Relaxed structures: P-3m1 TiS2(0001) on P63/mmc MoSe2(0001)

1 cell of TiS2(0001) on 1 of MoSe2(0001), with [2-1-10] along [11-20]; the film is strained by −3.0% and −3.0% in the plane and +2.8% along its normal. The learned potential PET-MAD placed the film on the substrate, for up to three pairs of terminations. DFT then relaxed up to 6 Å on each side of the interface, with the rest of the substrate held and the rest of the film rigid, and the same atoms of each slab alone.

The interface (4 Mo, 8 S, 8 Se and 4 Ti atoms), relaxed in r2SCAN+rVV10:
24
Lattice="3.31 0 0 -1.655 2.8665 0 0 0 60.48" pbc="T T F"
Se 1.66 0.955 6.994
Mo 0.003 1.91 8.649
Se 1.657 0.954 10.298
Se 0 1.911 13.583
Mo 1.655 0.956 15.242
Se 0 1.911 16.901
Se 1.655 0.956 20.145
Mo 0 1.911 21.805
Se 1.655 0.956 23.464
Se -0.006 1.888 26.749
Mo 1.648 0.932 28.403
Se -0.007 1.887 30.053
S 1.647 2.841 33.012
Ti 1.652 0.93 34.464
S -0.009 1.885 35.902
S 1.647 2.851 38.847
Ti 1.647 0.941 40.295
S -0.008 1.896 41.742
S 1.647 2.851 44.731
Ti 1.647 0.941 46.179
S -0.008 1.896 47.626
S 1.647 2.843 50.589
Ti 1.645 0.926 52.032
S -0.008 1.887 53.486

The strained slab of P-3m1 TiS2(0001) alone (8 S and 4 Ti atoms), relaxed in r2SCAN+rVV10:
12
Lattice="3.31 0 0 -1.655 2.8665 0 0 0 33.6" pbc="T T F"
S 1.645 2.847 6.554
Ti 1.648 0.939 8.006
S -0.01 1.892 9.449
S 1.647 2.851 12.408
Ti 1.647 0.941 13.855
S -0.008 1.896 15.303
S 1.647 2.851 18.292
Ti 1.647 0.941 19.739
S -0.008 1.896 21.187
S 1.647 2.843 24.149
Ti 1.645 0.926 25.593
S -0.008 1.887 27.046
